Relaxed structures from a DFT study of an adatom of W on free-standing monolayer WSi2N4

They can include metastable forms and reference structures, such as a clean host or a free molecule. Learned potentials proposed many of the starting structures, and made any amorphous part.

A slab (N144Si72W37, charge +2, net moment 4 μB), relaxed in HSE06:
253
Lattice="17.3367 0 0 -8.6683 15.014 0 0 0 23" pbc="T T F"
N 1.445 0.834 6.92
N 4.334 0.835 6.923
N 7.224 0.835 6.923
N 10.113 0.835 6.923
N 13.002 0.834 6.92
N 15.892 0.834 6.919
N 0.001 3.337 6.92
N 2.89 3.337 6.922
N 5.779 3.337 6.924
N 8.668 3.337 6.924
N 11.557 3.337 6.922
N 14.447 3.337 6.92
N -1.445 5.84 6.92
N 1.445 5.839 6.923
N 4.335 5.839 6.924
N 7.224 5.839 6.924
N 10.113 5.839 6.924
N 13.002 5.839 6.923
N -2.89 8.341 6.922
N 0 8.341 6.922
N 2.89 8.341 6.923
N 5.779 8.341 6.924
N 8.668 8.341 6.924
N 11.557 8.341 6.923
N -4.334 10.843 6.922
N -1.445 10.844 6.922
N 1.445 10.843 6.922
N 4.334 10.843 6.923
N 7.224 10.843 6.922
N 10.113 10.843 6.923
N -5.778 13.345 6.92
N -2.889 13.346 6.922
N 0 13.346 6.922
N 2.889 13.345 6.921
N 5.779 13.345 6.92
N 8.669 13.345 6.92
Si 0.001 1.669 7.394
Si 2.89 1.669 7.398
Si 5.779 1.669 7.401
Si 8.668 1.669 7.401
Si 11.557 1.669 7.399
Si 14.447 1.669 7.394
Si -1.445 4.172 7.395
Si 1.446 4.171 7.398
Si 4.335 4.171 7.401
Si 7.224 4.171 7.402
Si 10.113 4.171 7.401
Si 13.002 4.171 7.398
Si -2.89 6.674 7.399
Si 0 6.674 7.399
Si 2.89 6.673 7.401
Si 5.779 6.673 7.402
Si 8.668 6.673 7.402
Si 11.557 6.673 7.401
Si -4.334 9.175 7.4
Si -1.445 9.176 7.399
Si 1.445 9.175 7.4
Si 4.334 9.175 7.401
Si 7.224 9.175 7.401
Si 10.113 9.175 7.401
Si -5.778 11.677 7.399
Si -2.889 11.678 7.399
Si 0 11.678 7.399
Si 2.889 11.677 7.399
Si 5.779 11.677 7.399
Si 8.668 11.677 7.399
Si -7.223 14.179 7.395
Si -4.333 14.18 7.399
Si -1.445 14.18 7.4
Si 1.444 14.18 7.399
Si 4.333 14.179 7.395
Si 7.224 14.179 7.394
N 0.001 1.669 9.137
N 2.888 1.67 9.142
N 5.778 1.669 9.143
N 8.669 1.669 9.143
N 11.559 1.67 9.142
N 14.446 1.669 9.137
N -1.445 4.171 9.138
N 1.445 4.169 9.142
N 4.334 4.17 9.143
N 7.224 4.171 9.144
N 10.114 4.17 9.143
N 13.002 4.169 9.142
N -2.89 6.672 9.141
N 0 6.672 9.141
N 2.89 6.672 9.143
N 5.779 6.673 9.144
N 8.668 6.673 9.144
N 11.557 6.672 9.143
N -4.335 9.175 9.142
N -1.445 9.175 9.141
N 1.445 9.175 9.142
N 4.335 9.175 9.143
N 7.224 9.176 9.143
N 10.112 9.175 9.143
N -5.78 11.678 9.141
N -2.89 11.678 9.141
N 0 11.678 9.141
N 2.89 11.678 9.141
N 5.781 11.678 9.142
N 8.666 11.678 9.142
N -7.223 14.18 9.138
N -4.335 14.181 9.141
N -1.445 14.181 9.142
N 1.445 14.181 9.141
N 4.334 14.18 9.138
N 7.224 14.179 9.137
W 0.002 -0.001 10.371
W 2.89 0.001 10.378
W 5.779 0 10.38
W 8.669 0 10.38
W 11.558 0.001 10.378
W 14.446 -0.001 10.371
W -1.445 2.504 10.371
W 1.444 2.502 10.38
W 4.334 2.503 10.381
W 7.224 2.503 10.381
W 10.113 2.503 10.381
W 13.003 2.502 10.38
W -2.89 5.005 10.378
W 0.001 5.005 10.378
W 2.89 5.004 10.381
W 5.779 5.005 10.382
W 8.668 5.005 10.382
W 11.558 5.004 10.381
W -4.334 7.507 10.38
W -1.445 7.507 10.379
W 1.445 7.507 10.38
W 4.335 7.507 10.381
W 7.224 7.507 10.382
W 10.113 7.507 10.381
W -5.779 10.009 10.38
W -2.89 10.009 10.379
W 0 10.009 10.379
W 2.89 10.009 10.38
W 5.779 10.009 10.381
W 8.668 10.009 10.381
W -7.224 12.511 10.378
W -4.334 12.512 10.379
W -1.445 12.512 10.379
W 1.445 12.512 10.379
W 4.335 12.511 10.378
W 7.224 12.512 10.38
N -0.016 1.659 11.619
N 2.887 1.667 11.621
N 5.778 1.668 11.62
N 8.669 1.668 11.62
N 11.56 1.667 11.621
N 14.463 1.659 11.62
N -1.445 4.167 11.616
N 1.442 4.169 11.621
N 4.333 4.17 11.621
N 7.224 4.17 11.621
N 10.114 4.17 11.621
N 13.006 4.169 11.621
N -2.889 6.672 11.618
N 0 6.672 11.618
N 2.889 6.672 11.62
N 5.779 6.673 11.621
N 8.669 6.673 11.621
N 11.559 6.673 11.62
N -4.334 9.175 11.618
N -1.445 9.175 11.618
N 1.445 9.175 11.618
N 4.334 9.176 11.62
N 7.224 9.176 11.621
N 10.113 9.176 11.62
N -5.78 11.679 11.618
N -2.89 11.678 11.618
N 0 11.678 11.618
N 2.891 11.679 11.618
N 5.779 11.681 11.621
N 8.669 11.681 11.621
N -7.227 14.182 11.616
N -4.335 14.18 11.618
N -1.445 14.18 11.618
N 1.446 14.18 11.618
N 4.337 14.182 11.616
N 7.224 14.198 11.62
Si 0.038 1.691 13.329
Si 14.409 1.691 13.328
Si -1.445 4.181 13.345
Si 7.224 14.136 13.328
Si -7.215 14.175 13.345
Si 4.326 14.175 13.345
Si 2.902 1.671 13.355
Si 5.782 1.669 13.358
Si 8.665 1.669 13.358
Si 11.545 1.671 13.355
Si 1.454 4.18 13.355
Si 4.338 4.173 13.358
Si 7.224 4.171 13.359
Si 10.109 4.173 13.358
Si 12.994 4.18 13.355
Si -2.89 6.677 13.355
Si 0.001 6.677 13.355
Si 2.891 6.675 13.358
Si 5.78 6.673 13.359
Si 8.668 6.673 13.359
Si 11.556 6.675 13.358
Si -4.334 9.176 13.356
Si -1.445 9.177 13.356
Si 1.444 9.176 13.356
Si 4.333 9.172 13.358
Si 7.224 9.171 13.358
Si 10.114 9.172 13.358
Si -5.776 11.675 13.355
Si -2.888 11.677 13.356
Si -0.001 11.677 13.356
Si 2.887 11.675 13.355
Si 5.775 11.665 13.355
Si 8.672 11.665 13.355
Si -4.33 14.179 13.355
Si -1.445 14.179 13.356
Si 1.441 14.179 13.355
N 1.445 0.833 13.847
N 4.336 0.833 13.843
N 7.224 0.833 13.842
N 10.111 0.833 13.843
N 13.002 0.833 13.847
N -0.001 3.337 13.847
N 2.89 3.337 13.844
N 5.779 3.336 13.843
N 8.668 3.336 13.843
N 11.558 3.337 13.845
N 14.448 3.337 13.847
N -1.445 5.839 13.841
N 1.444 5.841 13.843
N 4.334 5.839 13.843
N 7.224 5.839 13.843
N 10.113 5.839 13.843
N 13.003 5.841 13.844
N -2.889 8.342 13.84
N 0 8.342 13.84
N 2.889 8.342 13.842
N 5.778 8.341 13.843
N 8.669 8.341 13.843
N 11.559 8.342 13.842
N -4.333 10.844 13.84
N -1.445 10.844 13.839
N 1.444 10.844 13.84
N 4.332 10.842 13.843
N 7.224 10.843 13.844
N 10.115 10.842 13.843
N -5.779 13.346 13.841
N -2.889 13.345 13.84
N 0 13.345 13.84
N 2.89 13.346 13.841
N 5.778 13.346 13.847
N 8.669 13.346 13.847
N 15.892 0.835 13.923
W 15.895 0.858 16.081

A slab (N144Si72W37, charge -1, net moment 5 μB), relaxed in r2SCAN+rVV10:
253
Lattice="17.354 0 0 -8.677 15.029 0 0 0 23" pbc="T T F"
N 1.446 0.841 6.485
N 4.338 0.841 6.487
N 7.231 0.841 6.488
N 10.123 0.841 6.487
N 13.015 0.841 6.485
N 15.908 0.847 6.466
N 0 3.347 6.484
N 2.892 3.346 6.487
N 5.785 3.346 6.488
N 8.677 3.346 6.488
N 11.569 3.346 6.487
N 14.461 3.347 6.484
N -1.446 5.851 6.485
N 1.446 5.851 6.486
N 4.339 5.85 6.488
N 7.231 5.85 6.488
N 10.123 5.85 6.488
N 13.015 5.851 6.486
N -2.892 8.355 6.486
N 0 8.355 6.486
N 2.892 8.355 6.486
N 5.784 8.355 6.487
N 8.677 8.355 6.487
N 11.569 8.355 6.486
N -4.338 10.859 6.485
N -1.446 10.86 6.486
N 1.445 10.859 6.485
N 4.337 10.859 6.484
N 7.231 10.859 6.485
N 10.124 10.859 6.484
N -5.783 13.364 6.484
N -2.892 13.365 6.487
N -0.001 13.365 6.487
N 2.89 13.364 6.484
N 5.779 13.362 6.466
N 8.682 13.362 6.466
Si -0.002 1.675 6.987
Si 2.89 1.674 6.988
Si 5.783 1.675 6.988
Si 8.678 1.675 6.988
Si 11.571 1.674 6.988
Si 14.463 1.675 6.987
Si -1.446 4.18 6.985
Si 1.444 4.179 6.987
Si 4.337 4.18 6.988
Si 7.231 4.18 6.988
Si 10.124 4.18 6.987
Si 13.017 4.179 6.986
Si -2.892 6.685 6.986
Si 0 6.685 6.986
Si 2.892 6.686 6.986
Si 5.784 6.686 6.988
Si 8.677 6.686 6.988
Si 11.569 6.686 6.986
Si -4.339 9.191 6.986
Si -1.446 9.19 6.985
Si 1.446 9.191 6.986
Si 4.338 9.192 6.987
Si 7.231 9.193 6.988
Si 10.123 9.192 6.986
Si -5.786 11.695 6.985
Si -2.893 11.695 6.986
Si 0 11.695 6.986
Si 2.893 11.695 6.985
Si 5.784 11.697 6.987
Si 8.677 11.697 6.987
Si -7.233 14.199 6.987
Si -4.34 14.199 6.987
Si -1.446 14.199 6.986
Si 1.448 14.199 6.987
Si 4.34 14.199 6.987
Si 7.231 14.2 6.954
N -0.003 1.677 8.714
N 2.892 1.676 8.718
N 5.784 1.676 8.719
N 8.677 1.676 8.719
N 11.569 1.676 8.718
N 14.464 1.677 8.714
N -1.446 4.182 8.716
N 1.446 4.18 8.717
N 4.338 4.18 8.719
N 7.231 4.18 8.719
N 10.123 4.18 8.719
N 13.016 4.18 8.717
N -2.893 6.686 8.717
N 0 6.686 8.717
N 2.892 6.685 8.718
N 5.785 6.686 8.719
N 8.676 6.686 8.719
N 11.569 6.685 8.718
N -4.338 9.19 8.717
N -1.446 9.19 8.717
N 1.445 9.19 8.717
N 4.339 9.191 8.717
N 7.231 9.19 8.718
N 10.122 9.191 8.717
N -5.784 11.694 8.716
N -2.892 11.695 8.717
N -0.001 11.695 8.717
N 2.891 11.694 8.716
N 5.782 11.697 8.714
N 8.679 11.697 8.714
N -7.231 14.197 8.714
N -4.34 14.2 8.717
N -1.446 14.2 8.718
N 1.447 14.2 8.717
N 4.339 14.197 8.714
N 7.231 14.2 8.673
W 2.887 0.005 9.969
W 5.783 0.005 9.969
W 8.678 0.005 9.969
W 11.574 0.005 9.969
W -1.446 2.508 9.967
W 1.443 2.506 9.969
W 4.336 2.509 9.97
W 7.231 2.51 9.97
W 10.125 2.509 9.97
W 13.018 2.506 9.969
W -2.892 5.014 9.968
W -0.001 5.014 9.968
W 2.891 5.015 9.969
W 5.784 5.016 9.97
W 8.677 5.016 9.97
W 11.57 5.015 9.969
W -4.339 7.52 9.968
W -1.446 7.52 9.968
W 1.446 7.52 9.968
W 4.338 7.522 9.969
W 7.231 7.523 9.97
W 10.123 7.522 9.969
W -5.786 10.026 9.968
W -2.893 10.025 9.968
W 0 10.025 9.968
W 2.893 10.026 9.968
W 5.786 10.03 9.969
W 8.675 10.03 9.969
W -7.233 12.531 9.967
W -4.34 12.53 9.968
W -1.446 12.53 9.968
W 1.447 12.53 9.968
W 4.341 12.531 9.967
W 7.231 12.56 9.961
W 5.811 15.02 9.961
W 8.65 15.02 9.961
N 7.231 14.2 11.147
N -0.011 1.665 11.221
N 2.889 1.674 11.221
N 5.784 1.675 11.22
N 8.677 1.675 11.22
N 11.572 1.674 11.221
N 14.472 1.665 11.221
N -1.446 4.182 11.217
N 1.446 4.18 11.218
N 4.337 4.18 11.22
N 7.231 4.18 11.221
N 10.124 4.18 11.22
N 13.015 4.18 11.218
N -2.892 6.685 11.219
N 0 6.685 11.219
N 2.892 6.685 11.219
N 5.784 6.686 11.22
N 8.677 6.686 11.22
N 11.569 6.685 11.219
N -4.339 9.19 11.219
N -1.446 9.19 11.219
N 1.446 9.19 11.219
N 4.338 9.19 11.218
N 7.231 9.194 11.221
N 10.123 9.19 11.218
N -5.784 11.694 11.217
N -2.893 11.695 11.219
N 0 11.695 11.219
N 2.891 11.694 11.217
N 5.788 11.71 11.221
N 8.673 11.71 11.221
N -7.246 14.196 11.221
N -4.339 14.2 11.218
N -1.446 14.2 11.219
N 1.446 14.2 11.218
N 4.353 14.196 11.221
Si -0.017 1.653 12.949
Si 14.478 1.653 12.949
Si 1.441 4.175 12.95
Si 13.02 4.175 12.95
Si 4.34 9.197 12.95
Si 10.121 9.197 12.95
Si 5.796 11.721 12.949
Si 8.665 11.721 12.949
Si -7.26 14.197 12.949
Si -4.346 14.198 12.95
Si 1.453 14.198 12.95
Si 4.367 14.197 12.949
Si 2.883 1.67 12.953
Si 5.782 1.674 12.952
Si 8.68 1.674 12.952
Si 11.578 1.67 12.953
Si -1.446 4.172 12.951
Si 4.335 4.179 12.952
Si 7.231 4.181 12.953
Si 10.126 4.179 12.952
Si -2.892 6.683 12.952
Si -0.001 6.683 12.952
Si 2.891 6.686 12.952
Si 5.784 6.689 12.952
Si 8.677 6.689 12.952
Si 11.57 6.686 12.952
Si -4.341 9.192 12.952
Si -1.446 9.19 12.952
Si 1.448 9.192 12.952
Si 7.231 9.201 12.953
Si -5.792 11.699 12.951
Si -2.895 11.696 12.952
Si 0.002 11.696 12.952
Si 2.899 11.699 12.951
Si -1.446 14.199 12.952
N 4.336 0.84 13.45
N 7.231 0.841 13.45
N 10.125 0.84 13.45
N 0 3.341 13.442
N 2.89 3.344 13.45
N 11.571 3.344 13.45
N 14.461 3.341 13.442
N -1.446 5.848 13.449
N 1.446 5.849 13.449
N 13.015 5.849 13.449
N 4.338 5.85 13.45
N 10.123 5.85 13.45
N -2.893 8.355 13.449
N 0 8.355 13.449
N 2.893 8.356 13.449
N 5.785 8.358 13.45
N 8.676 8.358 13.45
N 11.568 8.356 13.449
N -4.341 10.861 13.449
N -1.446 10.861 13.449
N 1.448 10.861 13.449
N 4.343 10.862 13.442
N 10.118 10.862 13.442
N -5.789 13.368 13.442
N -2.894 13.366 13.449
N 0.001 13.366 13.449
N 2.896 13.368 13.442
N 1.44 0.837 13.455
N 13.022 0.837 13.455
N 15.908 0.869 13.524
N 5.784 3.345 13.45
N 8.677 3.345 13.45
N 7.231 5.851 13.45
N 7.231 10.867 13.455
N 5.76 13.351 13.525
N 8.701 13.351 13.524
Si 7.231 14.2 14.047
W 7.233 14.209 16.534

A slab (N144Si72W37, charge -2, net moment 4 μB), relaxed in r2SCAN+rVV10:
253
Lattice="17.354 0 0 -8.677 15.029 0 0 0 23" pbc="T T F"
N 1.446 0.835 6.39
N 4.338 0.835 6.392
N 7.231 0.835 6.392
N 10.123 0.835 6.392
N 13.015 0.835 6.39
N 15.908 0.841 6.369
N 0 3.341 6.389
N 2.892 3.339 6.392
N 5.784 3.34 6.392
N 8.677 3.34 6.392
N 11.569 3.339 6.392
N 14.461 3.341 6.389
N -1.446 5.845 6.39
N 1.446 5.845 6.391
N 4.338 5.844 6.392
N 7.231 5.845 6.392
N 10.123 5.844 6.392
N 13.015 5.845 6.391
N -2.893 8.349 6.39
N 0 8.349 6.39
N 2.892 8.349 6.391
N 5.785 8.35 6.392
N 8.677 8.35 6.392
N 11.569 8.349 6.391
N -4.338 10.854 6.39
N -1.446 10.854 6.39
N 1.445 10.854 6.39
N 4.337 10.853 6.389
N 7.231 10.854 6.39
N 10.124 10.853 6.389
N -5.783 13.358 6.389
N -2.892 13.359 6.391
N 0 13.359 6.391
N 2.891 13.358 6.389
N 5.779 13.356 6.369
N 8.682 13.356 6.369
Si -0.003 1.668 6.901
Si 2.889 1.668 6.901
Si 5.783 1.669 6.899
Si 8.678 1.669 6.899
Si 11.572 1.668 6.901
Si 14.464 1.668 6.901
Si -1.446 4.173 6.899
Si 1.444 4.173 6.899
Si 4.337 4.174 6.899
Si 7.231 4.175 6.898
Si 10.124 4.174 6.899
Si 13.017 4.173 6.899
Si -2.892 6.679 6.898
Si 0 6.679 6.897
Si 2.892 6.68 6.898
Si 5.784 6.681 6.899
Si 8.677 6.681 6.899
Si 11.569 6.68 6.898
Si -4.339 9.185 6.898
Si -1.446 9.184 6.897
Si 1.446 9.185 6.898
Si 4.339 9.187 6.899
Si 7.231 9.188 6.901
Si 10.122 9.187 6.899
Si -5.786 11.69 6.899
Si -2.893 11.689 6.898
Si 0 11.689 6.898
Si 2.893 11.69 6.899
Si 5.785 11.692 6.901
Si 8.677 11.692 6.901
Si -7.234 14.193 6.901
Si -4.341 14.193 6.899
Si -1.446 14.194 6.898
Si 1.448 14.193 6.899
Si 4.341 14.193 6.901
Si 7.231 14.194 6.865
N -0.003 1.671 8.624
N 2.891 1.669 8.628
N 5.784 1.67 8.626
N 8.677 1.67 8.626
N 11.57 1.669 8.628
N 14.464 1.671 8.624
N -1.446 4.176 8.625
N 1.445 4.174 8.626
N 4.338 4.174 8.626
N 7.231 4.175 8.626
N 10.123 4.174 8.626
N 13.016 4.174 8.626
N -2.892 6.68 8.625
N 0 6.68 8.625
N 2.892 6.68 8.625
N 5.785 6.68 8.626
N 8.677 6.68 8.626
N 11.569 6.68 8.625
N -4.338 9.184 8.625
N -1.446 9.184 8.625
N 1.445 9.184 8.625
N 4.339 9.186 8.626
N 7.231 9.185 8.628
N 10.122 9.186 8.626
N -5.784 11.689 8.625
N -2.892 11.689 8.625
N -0.001 11.689 8.625
N 2.891 11.689 8.625
N 5.782 11.691 8.624
N 8.679 11.691 8.624
N -7.232 14.191 8.624
N -4.34 14.194 8.626
N -1.446 14.194 8.626
N 1.447 14.194 8.626
N 4.339 14.191 8.624
N 7.231 14.194 8.579
W 2.886 -0.001 9.881
W 5.783 -0.001 9.877
W 8.678 -0.001 9.877
W 11.575 -0.001 9.881
W 1.442 2.5 9.881
W 4.336 2.503 9.879
W 7.231 2.504 9.878
W 10.126 2.503 9.879
W 13.019 2.5 9.881
W 15.908 2.501 9.88
W -2.892 5.008 9.878
W -0.001 5.008 9.878
W 2.89 5.009 9.877
W 5.784 5.01 9.878
W 8.677 5.01 9.878
W 11.571 5.009 9.877
W -4.339 7.515 9.877
W -1.446 7.514 9.877
W 1.446 7.515 9.877
W 4.338 7.516 9.877
W 7.231 7.518 9.879
W 10.123 7.516 9.877
W -5.786 10.021 9.878
W -2.893 10.019 9.877
W 0 10.019 9.877
W 2.893 10.021 9.878
W 5.787 10.025 9.881
W 8.675 10.025 9.881
W -4.341 12.524 9.878
W -1.446 12.524 9.877
W 1.448 12.524 9.878
W 4.342 12.526 9.88
W 10.119 12.526 9.88
W 7.231 12.556 9.872
W 5.812 15.013 9.872
W 8.649 15.013 9.872
N 7.231 14.194 11.045
N -0.012 1.658 11.135
N 2.89 1.669 11.13
N 5.784 1.669 11.128
N 8.677 1.669 11.128
N 11.571 1.669 11.13
N 14.473 1.659 11.135
N -1.446 4.176 11.127
N 1.446 4.175 11.127
N 4.338 4.175 11.128
N 7.231 4.175 11.128
N 10.123 4.175 11.128
N 13.015 4.175 11.127
N -2.893 6.68 11.128
N 0 6.68 11.128
N 2.892 6.68 11.127
N 5.784 6.68 11.128
N 8.677 6.68 11.128
N 11.569 6.68 11.127
N -4.338 9.184 11.128
N -1.446 9.184 11.128
N 1.445 9.184 11.128
N 4.338 9.184 11.127
N 7.231 9.187 11.13
N 10.123 9.184 11.127
N -5.783 11.688 11.127
N -2.892 11.689 11.128
N -0.001 11.689 11.128
N 2.891 11.688 11.127
N 5.789 11.705 11.135
N 8.673 11.705 11.135
N -7.247 14.19 11.135
N -4.338 14.194 11.127
N -1.446 14.194 11.127
N 1.445 14.194 11.127
N 4.354 14.19 11.135
Si -0.03 1.633 12.873
Si 14.491 1.633 12.873
Si 2.877 1.661 12.866
Si 5.78 1.667 12.862
Si 8.681 1.667 12.862
Si 11.584 1.661 12.866
Si -1.446 4.161 12.865
Si 1.438 4.166 12.862
Si 4.334 4.172 12.862
Si 7.231 4.175 12.861
Si 10.127 4.172 12.862
Si 13.023 4.166 12.862
Si -2.892 6.676 12.862
Si -0.001 6.676 12.862
Si 2.891 6.68 12.862
Si 5.784 6.685 12.862
Si 8.677 6.685 12.862
Si 11.57 6.68 12.862
Si -4.342 9.187 12.862
Si -1.446 9.184 12.862
Si 1.449 9.187 12.862
Si 4.342 9.196 12.862
Si 7.231 9.201 12.866
Si 10.119 9.196 12.862
Si -5.796 11.696 12.865
Si -2.896 11.691 12.862
Si 0.003 11.691 12.862
Si 2.904 11.696 12.865
Si 5.801 11.733 12.874
Si 8.66 11.733 12.874
Si -7.278 14.187 12.874
Si -4.351 14.192 12.862
Si -1.446 14.193 12.862
Si 1.458 14.192 12.862
Si 4.385 14.187 12.874
N 0 3.334 13.349
N 14.461 3.334 13.349
N 4.344 10.857 13.349
N 10.117 10.857 13.349
N -5.79 13.363 13.349
N 2.897 13.363 13.349
N 1.44 0.831 13.363
N 4.336 0.835 13.357
N 7.231 0.835 13.357
N 10.126 0.835 13.357
N 13.021 0.831 13.363
N 15.907 0.851 13.448
N 2.891 3.338 13.357
N 5.784 3.339 13.357
N 8.677 3.339 13.357
N 11.57 3.338 13.357
N -1.446 5.842 13.357
N 1.446 5.843 13.357
N 4.339 5.844 13.357
N 7.231 5.845 13.357
N 10.123 5.844 13.357
N 13.015 5.843 13.357
N -2.893 8.349 13.358
N 0 8.349 13.358
N 2.894 8.35 13.357
N 11.567 8.35 13.357
N 5.786 8.352 13.357
N 8.676 8.352 13.357
N -4.341 10.855 13.357
N -1.446 10.855 13.358
N 1.448 10.855 13.357
N 7.231 10.861 13.363
N -2.894 13.36 13.357
N 0.001 13.36 13.357
N 5.77 13.351 13.449
N 8.691 13.351 13.449
Si 7.231 14.195 14.135
W 7.233 14.209 16.631

A slab (N144Si72W37, charge -2, net moment 6 μB), relaxed in r2SCAN+rVV10:
253
Lattice="17.354 0 0 -8.677 15.029 0 0 0 23" pbc="T T F"
N 1.446 0.835 6.344
N 4.338 0.835 6.346
N 7.231 0.835 6.346
N 10.123 0.835 6.346
N 13.015 0.835 6.344
N 15.908 0.842 6.323
N 0 3.342 6.343
N 2.892 3.34 6.346
N 5.784 3.34 6.346
N 8.677 3.34 6.346
N 11.569 3.34 6.346
N 14.461 3.342 6.343
N -1.446 5.846 6.345
N 1.446 5.845 6.345
N 4.338 5.845 6.346
N 7.231 5.845 6.346
N 10.123 5.845 6.346
N 13.015 5.845 6.345
N -2.892 8.35 6.345
N 0 8.35 6.345
N 2.892 8.349 6.345
N 5.785 8.35 6.346
N 8.677 8.35 6.346
N 11.569 8.349 6.345
N -4.338 10.854 6.345
N -1.446 10.854 6.345
N 1.445 10.854 6.345
N 4.337 10.853 6.343
N 7.231 10.854 6.344
N 10.124 10.853 6.343
N -5.783 13.359 6.343
N -2.892 13.359 6.345
N 0 13.359 6.345
N 2.891 13.359 6.343
N 5.779 13.356 6.323
N 8.683 13.356 6.323
Si 7.231 14.194 6.819
Si -0.003 1.668 6.855
Si 2.889 1.668 6.856
Si 5.783 1.669 6.853
Si 8.678 1.669 6.853
Si 11.572 1.668 6.856
Si 14.464 1.668 6.855
Si -1.446 4.173 6.853
Si 1.444 4.173 6.854
Si 4.337 4.174 6.853
Si 7.231 4.175 6.853
Si 10.124 4.174 6.853
Si 13.017 4.173 6.854
Si -2.892 6.679 6.852
Si 0 6.679 6.852
Si 2.892 6.68 6.853
Si 5.784 6.681 6.853
Si 8.677 6.681 6.853
Si 11.57 6.68 6.853
Si -4.339 9.185 6.852
Si -1.446 9.184 6.852
Si 1.446 9.185 6.852
Si 4.339 9.187 6.854
Si 7.231 9.188 6.856
Si 10.123 9.187 6.854
Si -5.786 11.69 6.853
Si -2.893 11.689 6.852
Si 0 11.689 6.852
Si 2.894 11.69 6.853
Si 5.785 11.692 6.855
Si 8.677 11.692 6.855
Si -7.234 14.193 6.855
Si -4.341 14.193 6.854
Si -1.446 14.194 6.853
Si 1.448 14.193 6.854
Si 4.341 14.193 6.855
N 7.231 14.194 8.532
N -0.003 1.671 8.578
N 2.892 1.67 8.582
N 5.784 1.67 8.581
N 8.677 1.67 8.581
N 11.57 1.67 8.582
N 14.464 1.671 8.578
N -1.446 4.176 8.58
N 1.445 4.174 8.581
N 4.338 4.174 8.581
N 7.231 4.175 8.581
N 10.123 4.174 8.581
N 13.016 4.174 8.581
N -2.892 6.68 8.58
N 0 6.68 8.58
N 2.892 6.68 8.58
N 5.785 6.68 8.581
N 8.677 6.68 8.581
N 11.57 6.68 8.58
N -4.338 9.184 8.58
N -1.446 9.184 8.58
N 1.446 9.184 8.58
N 4.339 9.186 8.581
N 7.231 9.185 8.582
N 10.123 9.186 8.581
N -5.784 11.689 8.58
N -2.892 11.689 8.58
N 0 11.689 8.58
N 2.891 11.689 8.58
N 5.782 11.691 8.578
N 8.679 11.691 8.578
N -7.232 14.191 8.578
N -4.34 14.194 8.581
N -1.446 14.194 8.58
N 1.447 14.194 8.581
N 4.339 14.191 8.578
W 2.886 -0.001 9.835
W 5.783 -0.001 9.832
W 8.679 -0.001 9.832
W 11.576 -0.001 9.835
W 1.442 2.5 9.835
W 4.336 2.503 9.834
W 7.231 2.504 9.833
W 10.126 2.503 9.834
W 13.02 2.5 9.835
W 15.908 2.5 9.834
W -2.892 5.008 9.832
W -0.001 5.008 9.832
W 2.89 5.009 9.832
W 5.784 5.01 9.833
W 8.677 5.01 9.833
W 11.571 5.009 9.832
W -4.339 7.515 9.832
W -1.446 7.514 9.832
W 1.446 7.515 9.832
W 4.338 7.517 9.832
W 7.231 7.518 9.834
W 10.123 7.517 9.832
W -5.786 10.021 9.832
W -2.893 10.02 9.832
W 0 10.02 9.832
W 2.893 10.021 9.832
W 5.787 10.026 9.835
W 8.674 10.026 9.835
W -4.341 12.525 9.832
W -1.446 12.524 9.832
W 1.448 12.525 9.832
W 4.342 12.527 9.834
W 10.119 12.527 9.834
W 7.231 12.556 9.826
W 5.812 15.013 9.826
W 8.649 15.013 9.826
N 7.231 14.194 10.998
N -0.012 1.658 11.089
N 2.889 1.668 11.084
N 5.784 1.669 11.083
N 8.677 1.669 11.083
N 11.572 1.668 11.084
N 14.473 1.658 11.089
N -1.446 4.176 11.082
N 1.446 4.175 11.082
N 4.338 4.175 11.083
N 7.231 4.175 11.083
N 10.124 4.175 11.083
N 13.015 4.175 11.082
N -2.892 6.68 11.082
N 0 6.68 11.083
N 2.892 6.68 11.082
N 5.784 6.68 11.083
N 8.677 6.68 11.083
N 11.569 6.68 11.082
N -4.338 9.184 11.082
N -1.446 9.184 11.083
N 1.446 9.184 11.083
N 4.338 9.184 11.082
N 7.231 9.188 11.084
N 10.123 9.184 11.082
N -5.784 11.689 11.082
N -2.892 11.689 11.082
N 0 11.689 11.083
N 2.891 11.689 11.082
N 5.789 11.705 11.089
N 8.672 11.705 11.089
N -7.247 14.19 11.089
N -4.338 14.194 11.082
N -1.446 14.194 11.082
N 1.445 14.194 11.082
N 4.354 14.19 11.089
Si -0.033 1.631 12.828
Si 14.494 1.631 12.828
Si 2.876 1.661 12.82
Si 5.78 1.667 12.816
Si 8.681 1.667 12.816
Si 11.585 1.661 12.82
Si -1.446 4.161 12.82
Si 1.438 4.165 12.816
Si 4.334 4.172 12.816
Si 7.231 4.175 12.816
Si 10.128 4.172 12.816
Si 13.024 4.165 12.816
Si -2.892 6.676 12.817
Si -0.001 6.676 12.817
Si 2.891 6.68 12.816
Si 5.784 6.685 12.816
Si 8.677 6.685 12.816
Si 11.57 6.68 12.816
Si -4.342 9.187 12.817
Si -1.446 9.184 12.817
Si 1.449 9.187 12.817
Si 4.343 9.197 12.816
Si 7.231 9.203 12.82
Si 10.119 9.197 12.816
Si -5.797 11.696 12.82
Si -2.896 11.691 12.817
Si 0.004 11.691 12.817
Si 2.904 11.696 12.82
Si 5.802 11.737 12.828
Si 8.659 11.737 12.828
Si -7.281 14.186 12.828
Si -4.351 14.192 12.816
Si -1.446 14.193 12.816
Si 1.459 14.192 12.816
Si 4.388 14.186 12.828
N 1.439 0.831 13.318
N 4.335 0.835 13.312
N 7.231 0.835 13.312
N 10.126 0.835 13.312
N 13.022 0.831 13.318
N 0.001 3.333 13.305
N 2.891 3.337 13.312
N 5.784 3.34 13.312
N 8.677 3.34 13.312
N 11.571 3.337 13.312
N 14.461 3.333 13.304
N -1.446 5.842 13.312
N 1.446 5.843 13.312
N 4.339 5.844 13.312
N 7.231 5.845 13.312
N 10.123 5.844 13.312
N 13.015 5.843 13.312
N -2.893 8.349 13.313
N 0 8.349 13.313
N 2.894 8.35 13.312
N 5.786 8.352 13.312
N 8.675 8.352 13.312
N 11.567 8.35 13.312
N -4.341 10.856 13.312
N -1.446 10.855 13.313
N 1.448 10.856 13.312
N 4.345 10.857 13.305
N 7.231 10.862 13.318
N 10.117 10.857 13.305
N -5.79 13.363 13.305
N -2.894 13.361 13.312
N 0.001 13.361 13.312
N 2.898 13.363 13.305
N 15.908 0.851 13.406
N 5.771 13.351 13.406
N 8.69 13.351 13.406
Si 7.231 14.194 14.128
W 7.231 14.197 16.677
